Relaxed point defects in NiCa2La2O7 (C2)

Each is one defect in a periodic cell, named by the atoms that it adds and removes. Nearby atoms may have rearranged, and its site needn't be the most stable one. Unless it was free, the lattice is the bulk crystal's, which may come from another functional.

Ni in place of one La atom (Ca12La11Ni7O42, charge +1, atomic moments summing to 1.8 μB), loosely relaxed in r2SCAN:
72
Lattice="9.6783 0 -0.0147 -1.6029 8.3418 -5.7502 1.6029 8.3418 5.7502" pbc="T T T"
Ni 8.11 8.303 -5.612
Ni 1.753 7.689 -5.125
O 6.43 8.417 -4.76
O 3.54 7.091 -4.589
O -1.155 6.825 -4.463
O 4.214 9.978 -4.548
O -1.068 9.692 -4.425
O 1.337 8.253 -3.492
Ca 4.835 8.195 -2.97
Ca 0.043 11.026 -2.992
Ca 0.129 5.441 -2.944
O 5.747 5.976 -2.925
O 6.478 11.915 -2.879
Ca 3.281 5.394 -2.78
Ca 8.019 8.238 -2.766
Ca 3.32 11.138 -2.803
O 8.771 4.354 -1.159
O 9.032 6.973 -1.192
O 4.197 9.764 -1.203
O 8.802 9.853 -1.173
O 1.561 10.961 -1.187
O 9.087 12.509 -1.205
O 4.047 12.683 -1.175
O 6.437 2.906 -1.067
O 4.167 4.148 -1.085
O 1.573 5.677 -1.12
O 3.853 7.17 -1.076
O 6.363 8.367 -1.138
O 6.355 14.229 -1.062
O 4.121 1.5 -1.035
La 1.608 8.32 -0.856
La 6.44 5.546 -0.803
La 6.457 11.096 -0.797
La 1.512 13.972 -0.777
La 1.848 2.555 -0.644
Ni 0.023 5.632 -0.041
Ni 4.822 8.43 -0.023
Ni 0.026 11.117 -0.044
Ni 4.784 13.971 -0.033
Ni 4.908 2.882 0.069
La 8.165 2.787 0.748
La 8.056 13.889 0.737
La 3.226 5.583 0.768
La 8.067 8.359 0.756
La 3.239 11.153 0.764
O 0.699 9.708 1.032
O 5.6 12.627 0.993
O 3.225 13.97 1.02
O 0.79 4.249 1.057
O 5.612 4.247 1.128
O 8.167 5.827 1.063
O 0.827 6.904 1.079
O 5.573 7.055 1.077
O 3.269 8.635 1.052
O 5.647 9.682 1.129
O 8.168 11.328 1.05
O 0.89 12.328 1.119
O 3.374 3.046 1.227
Ca 6.577 5.471 2.739
Ca 1.63 8.179 2.758
Ca 6.527 11.018 2.808
Ca 9.625 5.435 2.92
O 3.256 6.424 2.879
Ca 4.755 8.236 2.906
O 8.147 9.003 2.894
Ca 9.691 10.92 2.946
O 3.428 11.588 2.943
O 10.657 7.005 4.638
O 10.933 9.672 4.576
O 5.61 7.01 4.729
La 7.844 8.469 5.051
O 3.452 8.227 5.287

Ni in place of one La atom (Ca12La11Ni7O42, charge +2, atomic moments summing to 0.9 μB), loosely relaxed in r2SCAN:
72
Lattice="9.6783 0 -0.0147 -1.6029 8.3418 -5.7502 1.6029 8.3418 5.7502" pbc="T T T"
Ni -1.548 8.305 -5.602
Ni 1.872 7.861 -5.338
O 3.594 7.184 -4.671
O 6.495 8.442 -4.694
O -1.143 6.821 -4.48
O 4.289 9.999 -4.451
O -0.966 9.66 -4.442
O 1.404 8.506 -3.677
Ca 0.142 5.417 -2.953
Ca 4.849 8.208 -2.959
Ca 0.069 11.02 -2.974
O 5.69 5.902 -2.924
O 6.451 11.915 -2.858
Ca 3.302 5.379 -2.758
Ca 8.04 8.247 -2.77
Ca 3.332 11.152 -2.752
O 8.737 4.355 -1.168
O 9.039 6.967 -1.207
O 4.218 9.762 -1.193
O 8.797 9.854 -1.155
O 1.563 10.921 -1.161
O 9.102 12.503 -1.2
O 4.056 3.924 -1.108
O 1.575 5.688 -1.121
O 3.857 7.155 -1.089
O 6.373 8.338 -1.128
O 3.955 12.743 -1.141
O 6.391 2.779 -1.034
O 6.372 14.152 -1.042
La 6.446 5.534 -0.807
La 1.606 8.311 -0.847
La 6.471 11.107 -0.78
La 1.506 13.981 -0.785
O 4.061 1.238 -0.629
La 1.819 2.596 -0.643
Ni 0.014 5.628 -0.051
Ni 4.779 14.025 -0.053
Ni 4.823 8.415 -0.029
Ni 0.036 11.114 -0.037
Ni 4.891 2.796 0.172
La 8.08 13.872 0.749
La 8.156 2.801 0.771
La 3.231 5.563 0.763
La 8.069 8.339 0.753
La 3.241 11.112 0.768
O 0.776 4.229 1.041
O 3.256 8.619 1.034
O 0.693 9.7 1.048
O 5.487 12.635 1.003
O 3.198 14.333 0.968
O 5.612 4.249 1.08
O 8.163 5.808 1.056
O 0.809 6.901 1.072
O 5.556 7.023 1.061
O 5.625 9.677 1.144
O 8.174 11.352 1.07
O 0.919 12.34 1.104
O 3.382 3.089 1.3
Ca 6.579 5.468 2.741
Ca 1.624 8.176 2.757
Ca 6.589 10.976 2.793
Ca 9.636 5.411 2.916
O 3.2 6.406 2.858
Ca 4.729 8.177 2.859
O 8.062 9.021 2.882
O 3.287 11.674 2.936
Ca 9.728 10.939 2.951
O 5.71 7.037 4.609
O 10.588 7.037 4.646
O 10.888 9.677 4.599
La 8.012 8.455 5.043
O 3.433 8.221 5.15
